Relaxed surfaces of Mg2B3C3 (P63/mcm)

Miller indices refer to the conventional cell with roughly a = 4.8 Å, c = 7.3 Å. A slab's termination, or an adsorbate's site, needn't be the most stable one. Unless it was free, the lattice is the bulk crystal's, which may come from another functional.

A (0001) slab (24 B, 24 C and 16 Mg atoms), relaxed in r2SCAN:
64
Lattice="4.8218 0 0 0 8.3517 0 0 0 28.462" pbc="T T F"
Mg 4.772 2.777 7.046
Mg 4.772 5.575 7.046
B 1.607 0 8.786
C 0.814 1.409 8.84
C 0.814 6.942 8.84
C 3.193 0 8.948
B 4.019 1.353 8.869
B 1.637 2.797 8.861
C 3.233 2.768 8.929
C 0.799 4.176 8.94
B 3.985 4.176 8.916
B 1.637 5.555 8.861
C 3.233 5.584 8.929
B 4.019 6.999 8.869
Mg 2.412 1.383 10.637
Mg 2.412 6.969 10.637
Mg 0.005 2.779 10.661
Mg 0.005 5.572 10.661
C 1.629 0 12.459
B 3.251 0 12.461
B 0.784 1.358 12.457
C 4.008 1.409 12.466
C 1.599 2.767 12.466
B 3.193 2.818 12.463
B 0.841 4.176 12.465
C 4.039 4.176 12.476
B 3.193 5.534 12.463
C 1.599 5.584 12.466
C 4.008 6.942 12.466
B 0.784 6.994 12.457
Mg 2.411 1.393 14.23
Mg 0 2.783 14.232
Mg 0 5.569 14.232
Mg 2.411 6.959 14.23
B 1.569 0 15.997
C 3.194 0 15.986
C 0.812 1.408 15.996
B 4.039 1.358 15.999
B 1.627 2.818 16.005
C 3.224 2.767 15.996
C 0.782 4.176 16.003
B 3.981 4.176 16.001
B 1.627 5.533 16.005
C 3.224 5.585 15.996
C 0.812 6.943 15.996
B 4.039 6.993 15.999
Mg 2.406 1.397 17.801
Mg 4.821 2.793 17.825
Mg 4.821 5.559 17.825
Mg 2.406 6.955 17.801
C 1.612 0 19.522
B 3.248 0 19.546
C 4 1.408 19.533
C 4.039 4.176 19.514
C 4 6.944 19.533
B 0.774 1.379 19.601
C 1.597 2.766 19.622
B 3.214 2.823 19.593
B 3.214 5.529 19.593
C 1.597 5.585 19.622
B 0.774 6.973 19.601
B 0.804 4.176 19.676
Mg 2.461 1.399 21.416
Mg 2.461 6.952 21.416

A (11-21) slab (30 B, 30 C and 20 Mg atoms), relaxed in r2SCAN:
80
Lattice="8.3517 0 0 4.1758 7.4707 0 0 0 25.7296" pbc="T T F"
Mg 5.869 6.629 6.907
Mg 11.255 6.822 7.336
B 6.962 4.718 7.397
B 4.215 4.862 7.547
Mg 1.512 2.091 7.81
B 9.735 4.518 7.85
Mg 6.798 2.313 7.914
C 2.807 4.409 8.048
C 8.315 4.219 8.072
C 5.597 4.361 8.072
C 2.753 0.518 8.539
C 5.662 0.602 8.568
C 8.363 0.687 8.652
B 4.231 0.379 9.151
B 1.361 0.293 9.307
B 7.011 0.386 9.368
Mg 7.234 5.899 9.391
B 2.765 3.915 9.592
B 5.547 3.921 9.577
B 8.359 3.765 9.651
C 9.757 3.628 10.359
C 4.157 3.727 10.391
C 6.94 3.729 10.376
Mg 2.753 1.738 10.497
Mg 5.584 1.779 10.525
C 5.591 7.271 10.835
C 8.36 7.391 10.79
C 11.124 7.378 10.884
B 4.173 7.077 11.55
Mg 10.986 5.197 11.551
B 7.019 7.053 11.566
B 9.701 7.099 11.559
Mg 5.557 5.144 11.677
B 4.153 3.209 11.934
B 6.987 3.243 11.89
B 9.712 3.192 11.887
C 5.567 2.974 12.643
C 8.346 2.95 12.661
C 2.767 2.955 12.653
Mg 1.405 0.989 12.864
Mg 6.947 1.036 12.866
C 4.181 6.546 13.069
C 6.96 6.521 13.086
C 9.76 6.54 13.077
B 5.54 6.252 13.839
B 8.374 6.286 13.796
B 11.167 6.303 13.843
Mg 6.971 4.351 14.053
B 2.826 2.396 14.171
B 5.508 2.442 14.164
B 8.354 2.418 14.18
Mg 9.893 4.298 14.179
C 1.404 2.117 14.845
C 4.168 2.104 14.939
C 6.937 2.224 14.895
Mg 2.768 0.246 15.205
Mg 5.599 0.286 15.233
C 8.37 5.768 15.339
C 5.587 5.766 15.354
C 11.122 5.868 15.371
B 9.762 5.581 16.138
B 4.168 5.73 16.079
B 6.981 5.574 16.152
Mg 5.294 3.596 16.339
B 1.341 1.639 16.361
B 6.991 1.731 16.423
B 4.121 1.646 16.579
C 8.34 1.337 17.077
C 2.69 1.423 17.162
C 5.599 1.506 17.191
C 6.931 5.134 17.657
C 9.72 5.087 17.682
C 4.213 5.276 17.657
Mg 5.729 7.182 17.816
B 2.793 4.978 17.88
Mg 11.016 7.404 17.92
B 8.313 4.633 18.182
B 5.565 4.778 18.333
Mg 9.624 2.673 18.394
Mg 6.658 2.866 18.823

A (10-10) slab (18 B, 18 C and 12 Mg atoms), relaxed in r2SCAN:
48
Lattice="4.8218 0 0 0 7.071 0 0 0 26.8475" pbc="T T F"
C 1.771 5.303 7.303
Mg 2.083 0.413 7.479
Mg 2.083 3.123 7.479
B 3.108 5.303 7.743
C 0.699 1.768 8.534
B 3.949 1.768 8.477
B 0.937 5.303 8.657
C 4.162 5.303 8.741
Mg 4.783 0.047 9.814
Mg 4.783 3.489 9.814
B 1.579 1.768 9.874
C 3.167 1.768 9.856
C 1.666 5.303 10.049
B 3.232 5.303 10.093
C 0.747 1.768 11.269
B 3.93 1.768 11.252
B 0.894 5.303 11.399
C 4.083 5.303 11.421
B 1.604 1.768 12.618
Mg 0.005 0.005 12.691
C 3.191 1.768 12.676
Mg 0.005 3.531 12.691
C 1.628 5.303 12.818
B 3.228 5.303 12.779
C 0.782 1.768 14.03
B 4.005 1.768 14.068
Mg 2.406 3.54 14.156
B 0.807 5.303 14.23
C 4.042 5.303 14.171
Mg 2.406 7.066 14.156
B 1.517 1.768 15.449
C 3.15 1.768 15.426
C 1.664 5.303 15.578
B 3.302 5.303 15.595
C 0.745 1.768 16.799
B 4.001 1.768 16.755
Mg 2.45 3.582 17.034
B 0.831 5.303 16.973
C 4.066 5.303 16.992
Mg 2.45 7.024 17.034
C 3.07 1.768 18.107
B 1.474 1.768 18.191
C 1.712 5.303 18.314
B 3.284 5.303 18.37
B 4.125 1.768 19.104
Mg 0.328 3.948 19.369
Mg 0.328 6.658 19.369
C 0.64 1.768 19.544

A (20-21) slab (36 B, 36 C and 24 Mg atoms), relaxed in r2SCAN with the first 36 atoms held:
96
Lattice="4.8218 0 0 2.4109 14.7457 0 0 0 26.1678" pbc="T T F"
B 1.628 7.678 10.865
Mg 2.411 13.169 10.998
B 0.845 3.904 11.165
C 4.037 3.904 11.165
Mg 4.822 9.384 11.332
B 1.628 0.129 11.464
C 3.224 0.114 11.515
C 6.42 11.084 11.816
B 3.194 11.069 11.867
Mg 4.822 1.814 11.999
B 3.977 7.294 12.166
C 5.606 7.294 12.166
Mg 4.822 12.775 12.333
C 1.598 3.505 12.516
B 3.194 3.52 12.466
C 3.224 14.475 12.818
B 6.45 14.46 12.868
Mg 4.822 5.205 13
C 4.037 10.685 13.167
B 5.667 10.685 13.167
Mg 2.411 1.42 13.334
B 1.628 6.91 13.467
C 3.224 6.896 13.517
C 4.009 3.12 13.819
B 0.783 3.105 13.869
Mg 4.822 8.596 14.002
B 3.977 14.076 14.169
C 5.606 14.076 14.169
Mg 2.411 4.811 14.335
B 3.194 10.301 14.468
C 6.42 10.286 14.518
C 5.635 6.511 14.82
B 4.039 6.496 14.87
Mg 4.822 11.986 15.003
C 1.626 2.721 15.17
B 3.256 2.721 15.17
Mg 2.079 2.336 6.773
Mg 5.881 6.573 6.754
C 1.694 4.559 7.081
Mg 4.436 14.043 7.087
Mg 4.515 9.676 7.296
B 4.025 0.776 7.587
C 0.677 0.956 7.59
B 3.013 4.644 7.594
C 4.172 11.943 7.752
C 3.132 8.439 8.237
B 1.679 8.205 8.272
B 5.485 11.954 8.266
B 0.886 4.478 8.476
C 4.107 4.548 8.553
C 3.124 0.753 8.848
B 1.554 0.764 8.898
Mg 4.705 2.459 9.129
B 3.316 11.818 9.104
C 6.579 11.839 9.216
B 3.971 8.085 9.494
C 5.593 8.096 9.548
C 1.615 4.234 9.843
Mg 2.378 9.771 9.831
B 3.184 4.243 9.882
C 0.734 0.511 10.212
B 3.963 0.462 10.16
Mg 4.844 6.008 10.157
C 4.043 11.477 10.516
B 5.64 11.483 10.5
C 3.207 7.699 10.852
Mg 2.454 8.148 15.549
C 3.205 13.663 15.48
B 6.453 13.708 15.472
C 4.042 9.914 15.835
B 5.646 9.901 15.842
C 3.181 6.071 16.114
Mg 2.454 0.657 16.175
B 1.577 6.096 16.153
B 0.773 2.386 16.5
C 4.01 2.389 16.523
Mg 2.391 11.621 16.528
B 3.984 13.35 16.839
C 5.584 13.312 16.787
Mg 2.375 4.071 17.116
C 1.75 9.562 17.142
B 3.319 9.576 17.261
B 4.023 5.773 17.408
C 5.591 5.755 17.467
C 1.629 2.086 17.796
B 3.173 2.062 17.851
B 5.481 9.412 18.098
C 3.099 13.075 18.112
B 6.443 13.087 18.115
Mg 0.198 0.615 18.544
C 4.165 9.383 18.599
C 3.193 5.489 18.72
B 1.745 5.767 18.666
Mg 4.717 3.708 18.839
Mg 4.556 11.741 19.007
Mg 4.481 7.225 19.222

A (10-12) slab (24 B, 24 C and 16 Mg atoms), relaxed in r2SCAN:
64
Lattice="4.8218 0 0 0 10.943 0 0 0 24.2352" pbc="T T F"
Mg 2.446 3.437 7.356
Mg 4.787 8.909 7.356
B 3.116 1.173 7.517
C 1.687 1.39 7.506
B 4.117 6.644 7.517
C 0.724 6.862 7.506
C 4.108 0.141 8.067
B 0.878 0.187 8.056
C 3.125 5.612 8.067
B 1.533 5.658 8.056
Mg 0.057 2.44 8.28
Mg 2.354 7.911 8.28
B 3.995 4.56 8.915
B 3.237 10.032 8.915
C 0.782 4.559 8.961
C 1.629 10.03 8.961
B 1.612 3.531 9.887
C 3.19 3.618 9.945
B 0.798 9.002 9.887
C 4.043 9.09 9.945
Mg 0.017 0.334 10.271
Mg 2.394 5.806 10.271
C 0.762 2.514 10.78
B 3.963 2.525 10.776
C 1.649 7.986 10.78
B 3.27 7.996 10.776
Mg 4.797 4.729 11.192
Mg 2.435 10.2 11.192
B 1.62 1.486 11.65
B 0.791 6.957 11.65
C 3.211 1.442 11.677
C 4.022 6.914 11.677
C 0.8 0.42 12.558
B 4.031 0.376 12.586
B 3.202 5.848 12.586
C 1.611 5.891 12.558
Mg 0.025 2.604 13.043
Mg 2.386 8.076 13.043
B 0.859 4.809 13.459
C 4.06 4.819 13.455
B 1.552 10.28 13.459
C 3.173 10.29 13.455
Mg 2.428 1.528 13.964
Mg 4.805 6.999 13.964
C 1.632 3.715 14.29
B 3.209 3.802 14.348
C 0.779 9.186 14.29
B 4.023 9.274 14.348
B 0.826 2.773 15.32
C 4.04 2.775 15.274
B 1.584 8.245 15.32
C 3.193 8.246 15.274
Mg 4.765 4.893 15.955
Mg 2.468 10.365 15.955
C 1.697 1.721 16.168
B 3.289 1.675 16.179
B 3.944 7.147 16.179
C 0.714 7.192 16.168
C 4.098 0.472 16.729
B 0.705 0.689 16.719
C 3.135 5.943 16.729
B 1.706 6.161 16.719
Mg 2.376 3.896 16.879
Mg 0.035 9.367 16.879

A (10-11) slab (36 B, 36 C and 24 Mg atoms), relaxed in r2SCAN with the first 36 atoms held:
96
Lattice="4.8218 0 0 0 16.424 0 0 0 25.152" pbc="T T F"
C 1.598 1.727 10.801
B 3.194 1.753 10.756
C 4.009 9.939 10.801
B 0.783 9.965 10.756
Mg 0 7.717 11.086
Mg 2.411 15.929 11.086
C 0.784 5.487 11.386
B 3.977 5.487 11.386
B 1.566 13.699 11.386
C 3.195 13.699 11.386
Mg 0 3.257 11.685
Mg 2.411 11.469 11.685
B 0.783 1.009 12.016
C 4.009 1.036 11.971
C 1.598 9.248 11.971
B 3.194 9.221 12.016
B 1.628 4.798 12.553
C 3.224 4.771 12.599
C 0.813 12.983 12.599
B 4.039 13.01 12.553
Mg 2.411 2.55 12.884
Mg 0 10.762 12.884
C 1.626 0.32 13.183
B 3.256 0.32 13.183
B 0.845 8.532 13.183
C 4.037 8.532 13.183
Mg 0 6.302 13.483
Mg 2.411 14.514 13.483
C 0.813 4.08 13.768
B 4.039 4.054 13.814
B 1.628 12.265 13.814
C 3.224 12.292 13.768
C 1.598 7.815 14.396
B 3.194 7.842 14.351
C 4.009 16.027 14.396
B 0.783 16.054 14.351
Mg 3.24 5.764 6.724
Mg 2.201 0.694 7.311
C 4.075 3.895 7.289
B 0.578 3.391 7.428
Mg 4.473 9.29 7.657
B 1.728 7.234 7.837
Mg 0.067 13.452 7.777
C 0.696 15.661 7.827
B 4.041 15.73 7.806
C 3.172 7.62 7.893
C 1.67 2.868 8.28
B 3.233 3.037 8.347
C 4.076 11.378 8.452
B 0.732 11.441 8.643
B 4.023 6.947 9.024
Mg 2.49 12.78 9
B 1.589 15.011 8.957
C 3.19 15.002 8.979
C 0.802 6.934 9.058
Mg 0.01 4.756 9.209
B 0.835 2.377 9.553
C 4.052 2.447 9.602
C 1.654 10.631 9.605
B 3.253 10.619 9.56
Mg 4.783 0.25 9.721
Mg 2.364 8.481 9.754
B 1.662 6.192 10.239
C 3.23 6.216 10.224
B 4.042 14.361 10.208
C 0.791 14.457 10.241
C 3.159 3.315 14.913
Mg 2.443 5.486 14.935
Mg 0.042 13.762 14.892
B 1.557 3.343 14.972
C 0.768 11.595 14.969
B 3.99 11.63 14.996
Mg 4.814 9.331 15.321
Mg 2.305 1.101 15.432
C 1.63 15.362 15.543
B 0.827 7.172 15.603
C 4.031 7.175 15.581
B 3.238 15.384 15.611
C 0.733 2.679 16.144
B 3.985 2.678 16.088
B 1.579 11.042 16.223
C 3.147 11.086 16.272
C 1.706 6.548 16.797
B 0.776 14.81 16.779
C 4.115 14.8 16.778
B 3.301 6.458 16.881
Mg 2.234 8.682 17.227
B 4.256 10.639 17.151
C 3.119 2.077 17.277
B 1.649 2.289 17.333
C 0.759 10.175 17.291
Mg 2.586 13.436 17.39
Mg 4.556 0.508 17.646
B 0.591 6.028 17.594
C 4.104 5.674 17.945
Mg 4.412 3.588 18.223

A (10-13) slab (30 B, 30 C and 20 Mg atoms), relaxed in r2SCAN with the first 32 atoms held:
80
Lattice="4.8218 0 0 2.4109 14.3853 0 0 0 25.1043" pbc="T T F"
C 1.598 8.492 10.597
B 3.194 8.538 10.572
Mg 4.822 11.8 10.76
C 0.784 0.708 10.931
B 3.977 0.708 10.931
Mg 2.411 4.001 11.102
C 4.009 7.309 11.265
B 5.605 7.264 11.291
B 4.039 13.912 11.598
C 5.635 13.867 11.624
Mg 4.822 2.789 11.787
C 1.626 6.083 11.958
B 3.256 6.083 11.958
Mg 4.822 9.376 12.129
B 6.45 12.638 12.317
C 3.224 12.684 12.292
C 4.009 4.856 12.65
B 5.605 4.901 12.624
Mg 2.411 8.164 12.813
B 3.977 11.457 12.984
C 5.606 11.457 12.984
Mg 4.822 0.365 13.155
B 3.194 3.627 13.344
C 1.598 3.673 13.318
C 3.224 10.23 13.676
B 6.45 10.276 13.651
Mg 4.822 13.538 13.839
B 0.845 2.446 14.01
C 4.037 2.446 14.01
Mg 2.411 5.739 14.181
C 5.635 9.047 14.344
B 4.039 9.001 14.37
C 1.654 0.273 7.461
B 5.367 14.102 7.554
Mg 2.294 2.3 7.857
B 3.292 13.287 7.87
C 6.527 13.312 7.96
B 4.11 5.4 8.542
B 5.632 12.045 8.526
Mg 4.83 0.967 8.632
C 5.543 5.61 8.614
C 4.046 12.092 8.585
C 3.133 4.255 8.836
B 1.539 4.324 8.87
Mg 4.779 7.655 8.877
B 3.228 10.863 9.172
C 6.457 10.928 9.272
B 4.003 3.044 9.446
C 0.791 3.035 9.502
Mg 2.355 6.497 9.575
C 4.053 9.708 9.911
B 5.667 9.716 9.874
Mg 2.43 12.939 10.062
B 1.625 1.865 10.248
C 3.206 1.92 10.286
C 1.615 1.215 14.607
B 3.189 1.287 14.68
Mg 4.818 4.513 14.886
C 3.2 7.813 15.015
B 1.576 7.855 15.086
B 0.806 0.095 15.423
C 4.022 0.107 15.378
Mg 4.847 11.063 15.379
C 5.619 6.61 15.692
B 4.03 6.67 15.731
B 5.678 13.247 16.047
Mg 2.415 9.971 16.14
C 4.09 13.294 16.059
C 6.475 11.966 16.349
Mg 4.76 2.054 16.433
B 1.59 5.452 16.447
C 3.197 5.471 16.428
B 3.074 12.216 16.395
C 0.718 4.245 17.058
B 3.941 4.2 17.067
Mg 2.372 0.884 17.175
C 3.133 2.924 17.408
B 1.705 3.133 17.432
Mg 2.389 7.476 17.589
Mg 4.833 6.07 18.291

A (20-23) slab (42 B, 42 C and 28 Mg atoms), relaxed in r2SCAN with the first 44 atoms held:
112
Lattice="4.8218 0 0 2.4109 18.8927 0 0 0 25.8061" pbc="T T F"
C 4.009 8.329 10.832
B 5.605 8.363 10.792
B 4.039 12.808 11.106
C 5.635 12.843 11.067
Mg 4.822 15.078 11.21
C 4.037 17.325 11.34
B 5.667 17.325 11.34
Mg 2.411 0.678 11.47
B 1.628 2.948 11.574
C 3.224 2.913 11.613
C 1.598 7.428 11.849
B 3.194 7.393 11.888
Mg 2.411 9.663 11.991
B 1.566 11.909 12.122
C 3.195 11.909 12.122
Mg 2.411 14.155 12.252
B 3.194 16.425 12.355
C 6.42 16.391 12.395
C 0.813 2.012 12.63
B 4.039 1.978 12.669
Mg 4.822 4.248 12.773
B 0.845 6.494 12.903
C 4.037 6.494 12.903
Mg 4.822 8.74 13.033
B 4.039 11.01 13.137
C 5.635 10.975 13.176
C 4.009 15.49 13.412
B 5.605 15.455 13.451
Mg 4.822 17.725 13.554
B 1.566 1.078 13.685
C 3.195 1.078 13.685
Mg 2.411 3.325 13.815
B 3.194 5.594 13.918
C 1.598 5.56 13.957
B 1.628 10.04 14.232
C 3.224 10.074 14.193
Mg 2.411 12.309 14.336
B 3.256 14.556 14.466
C 6.448 14.556 14.466
Mg 2.411 16.802 14.596
C 0.813 0.144 14.739
B 4.039 0.179 14.7
B 0.783 4.624 15.014
C 4.009 4.659 14.974
Mg 2.275 4.632 7.19
C 1.649 2.393 7.429
B 2.943 1.877 7.636
Mg 2.393 17.772 7.852
B 0.879 1.236 8.218
C 4.105 1.191 8.248
Mg 4.798 3.455 8.232
B 6.55 15.55 8.315
C 3.154 15.773 8.27
B 4.044 5.551 8.401
C 0.775 5.59 8.536
Mg 2.218 7.216 8.63
Mg 4.822 12.368 8.629
Mg 4.783 16.904 8.916
C 4.052 10.337 9.007
C 5.551 14.626 9.014
B 3.961 14.664 9.001
B 5.484 10.154 9.059
B 3.217 0.205 9.227
C 1.61 0.244 9.262
C 3.205 4.771 9.542
B 1.618 4.753 9.582
Mg 2.436 11.488 9.694
C 1.652 9.219 9.777
B 3.25 9.242 9.767
C 3.21 13.698 10.042
B 6.43 13.694 9.981
B 3.193 18.218 10.317
Mg 4.825 1.624 10.431
C 6.438 18.302 10.357
Mg 4.752 6.174 10.544
C 0.78 3.831 10.584
B 3.973 3.863 10.564
Mg 4.752 6.849 15.211
B 3.947 9.105 15.226
C 5.566 9.124 15.196
C 4.047 13.59 15.443
Mg 4.841 11.322 15.496
B 5.623 13.664 15.489
B 4.021 18.172 15.815
C 5.623 18.169 15.755
C 1.658 3.735 16.001
B 3.262 3.687 16.007
Mg 2.443 1.465 16.105
C 3.138 8.165 16.186
B 1.583 8.282 16.218
C 1.664 12.77 16.536
B 3.272 12.787 16.584
B 0.68 2.797 16.738
C 4.07 2.605 16.753
Mg 2.358 5.758 16.761
C 3.145 17.249 16.789
B 6.377 17.212 16.805
Mg 2.376 14.97 16.889
Mg 4.838 0.6 17.199
C 5.484 7.494 17.327
B 3.909 7.566 17.442
C 5.568 16.118 17.547
B 4.139 16.319 17.498
C 4.166 11.911 17.604
B 5.763 11.865 17.647
Mg 4.812 14.119 18.01
Mg 5.04 9.602 18.067
B 1.671 7.191 18.376
B 3.235 11.006 18.416
C 1.793 10.869 18.49
C 3.028 7.016 18.626
Mg 2.696 9.087 19.478

A (20-23) slab (42 B, 42 C and 28 Mg atoms), relaxed in r2SCAN:
112
Lattice="4.8218 0 0 2.4109 18.8927 0 0 0 25.0247" pbc="T T F"
Mg 2.365 1.645 7.013
Mg 5.07 5.324 7.185
C 1.763 3.821 7.462
B 3.233 3.887 7.468
B 4.096 18.335 7.532
C 5.529 18.529 7.495
B 1.861 7.942 7.829
C 3.187 8.428 7.79
Mg 2.425 15.135 7.834
Mg 4.753 0.786 8.102
Mg 4.61 9.929 8.19
C 3.113 17.386 8.243
B 6.34 17.426 8.219
B 3.093 12.941 8.289
C 6.476 13.116 8.266
B 0.864 2.949 8.442
C 4.089 2.976 8.501
C 5.577 7.335 8.612
B 4.006 7.382 8.68
Mg 4.854 14.278 8.88
C 4.064 11.968 8.993
B 5.668 11.998 8.966
B 3.979 16.467 9.229
C 5.587 16.467 9.272
Mg 2.486 4.44 9.515
B 3.235 2.098 9.573
C 1.667 2.187 9.618
B 1.595 6.556 9.759
C 3.196 6.596 9.806
Mg 2.403 8.87 9.867
C 1.59 11.008 9.995
B 3.204 11.057 9.984
B 6.419 15.57 10.326
C 3.173 15.664 10.371
Mg 2.393 17.884 10.394
B 0.888 1.228 10.595
C 4.087 1.221 10.604
Mg 4.887 3.457 10.681
C 0.83 5.679 10.846
B 4.052 5.717 10.819
B 5.573 10.117 11.048
C 3.994 10.188 11.076
Mg 4.804 12.45 11.135
B 3.946 14.688 11.341
C 5.566 14.676 11.342
Mg 4.794 16.935 11.459
C 1.634 0.284 11.645
B 3.225 0.32 11.607
B 1.661 4.743 11.895
C 3.247 4.786 11.863
Mg 2.406 7.029 11.968
C 1.6 9.242 12.097
B 3.235 9.261 12.116
Mg 2.399 11.488 12.213
B 6.422 13.763 12.337
C 3.191 13.72 12.366
B 3.221 18.24 12.688
C 6.452 18.282 12.659
Mg 4.834 1.622 12.812
B 3.997 3.848 12.909
C 0.811 3.868 12.928
Mg 4.827 6.081 13.056
B 5.572 8.367 13.129
C 3.986 8.324 13.161
B 4.008 12.79 13.417
C 5.599 12.826 13.379
Mg 4.849 15.068 13.566
C 4.078 17.327 13.683
B 5.698 17.315 13.684
Mg 2.429 0.66 13.889
C 3.238 2.922 13.949
B 1.66 2.993 13.976
C 1.581 7.431 14.178
B 3.18 7.393 14.205
Mg 2.345 9.653 14.344
B 1.523 11.882 14.429
C 3.145 11.889 14.421
Mg 2.429 14.118 14.631
C 6.47 16.339 14.653
B 3.225 16.432 14.698
C 0.821 2.102 15.03
B 4.029 2.053 15.041
Mg 4.829 4.24 15.157
C 4.037 6.513 15.218
B 5.637 6.554 15.266
C 5.566 10.923 15.407
Mg 4.747 8.67 15.51
B 3.998 11.012 15.452
C 4.057 15.536 15.752
B 5.665 15.535 15.795
C 3.169 1.142 16.031
B 1.565 1.112 16.058
Mg 4.79 17.724 16.145
B 3.227 5.728 16.345
C 1.656 5.775 16.413
C 3.144 10.134 16.523
B 1.547 10.161 16.583
B 4.14 0.169 16.736
Mg 2.623 3.181 16.835
B 3.303 14.577 16.806
C 6.53 14.616 16.782
C 3.168 18.887 16.759
Mg 2.48 12.324 16.923
C 4.045 4.682 17.234
B 5.371 5.168 17.196
Mg 2.397 16.868 17.19
C 4.114 13.474 17.53
B 5.548 13.668 17.492
B 3.999 9.223 17.557
C 5.47 9.289 17.563
Mg 2.163 7.786 17.84
Mg 4.868 11.465 18.012

A (11-23) slab (42 B, 42 C and 28 Mg atoms), relaxed in r2SCAN:
112
Lattice="8.3517 0 0 4.1758 10.1149 0 0 0 26.1177" pbc="T T F"
Mg 2.93 6.898 6.591
Mg 8.19 6.986 6.662
Mg 5.771 9.546 6.695
Mg 2.469 2.209 7.062
B 2.746 4.652 7.194
Mg 11.204 9.918 7.176
B 8.322 4.684 7.337
B 5.547 4.04 7.353
C 4.104 3.938 7.668
C 6.95 4.003 7.695
C 9.725 4.124 7.767
C 4.211 8.317 7.812
C 7.01 8.355 7.894
C 9.818 8.488 7.95
B 5.598 7.957 8.464
B 11.212 8.084 8.588
B 8.397 8.181 8.593
B 6.941 2.941 8.928
B 1.317 3.032 8.955
B 4.147 2.978 8.99
Mg 2.647 5.041 9.484
Mg 5.76 5.066 9.456
C 8.318 2.535 9.602
C 2.733 2.577 9.572
C 5.545 2.575 9.597
C 5.612 7.24 9.901
C 11.153 7.259 9.938
C 8.383 7.388 9.995
Mg 6.793 9.224 10.074
Mg 9.852 9.213 10.204
B 4.203 6.716 10.434
B 7.045 6.763 10.475
B 9.714 6.765 10.483
B 8.326 1.342 10.637
B 2.772 1.41 10.638
B 5.523 1.422 10.649
C 1.386 0.836 11.213
C 4.149 0.79 11.206
C 6.922 0.839 11.225
Mg 1.387 3.216 11.327
Mg 6.936 3.213 11.318
C 4.196 5.589 11.554
C 6.965 5.589 11.567
C 9.777 5.584 11.569
B 2.843 4.987 12.094
B 5.549 4.987 12.087
B 8.366 5.044 12.085
Mg 11.12 7.445 12.212
Mg 5.608 7.454 12.193
B 8.328 9.748 12.325
B 5.525 9.826 12.321
B 11.142 9.826 12.323
C 4.162 9.225 12.905
C 6.925 9.263 12.911
C 9.74 9.26 12.906
Mg 2.774 1.496 13.053
Mg 5.578 1.495 13.065
C 2.788 3.845 13.211
C 5.603 3.842 13.207
C 8.366 3.881 13.213
B 1.385 3.279 13.794
B 7.003 3.28 13.797
B 4.2 3.357 13.793
Mg 6.919 5.651 13.924
Mg 9.759 5.661 13.906
B 4.161 8.061 14.033
B 6.978 8.118 14.031
B 9.685 8.119 14.024
C 11.103 7.521 14.549
C 5.562 7.517 14.551
C 8.331 7.516 14.564
Mg 5.592 9.893 14.8
Mg 11.141 9.889 14.79
C 1.429 2.151 14.892
C 4.202 2.201 14.912
C 6.966 2.155 14.904
B 2.828 1.569 15.469
B 5.58 1.581 15.479
B 8.377 1.648 15.481
B 2.814 6.341 15.635
B 5.483 6.343 15.643
B 8.324 6.389 15.684
Mg 2.675 3.892 15.914
Mg 5.735 3.881 16.044
C 4.144 5.717 16.123
C 9.727 5.847 16.179
C 6.916 5.865 16.216
C 2.807 0.416 16.521
C 5.618 0.414 16.546
C 8.386 0.455 16.516
Mg 9.88 8.064 16.633
Mg 6.767 8.039 16.661
B 4.204 0.013 17.128
B 1.411 0.049 17.19
B 11.211 10.074 17.163
B 4.131 4.924 17.525
B 9.667 5.021 17.529
B 6.93 5.148 17.654
C 2.709 4.618 18.167
C 5.517 4.75 18.223
C 8.316 4.789 18.306
C 11.154 8.981 18.35
C 5.577 9.103 18.422
C 8.423 9.167 18.45
B 4.206 8.422 18.781
B 6.981 9.065 18.764
Mg 1.323 3.187 18.941
B 9.781 8.453 18.923
Mg 5.883 0.781 19.056
Mg 6.757 3.56 19.422
Mg 4.338 6.119 19.456
Mg 9.597 6.208 19.527
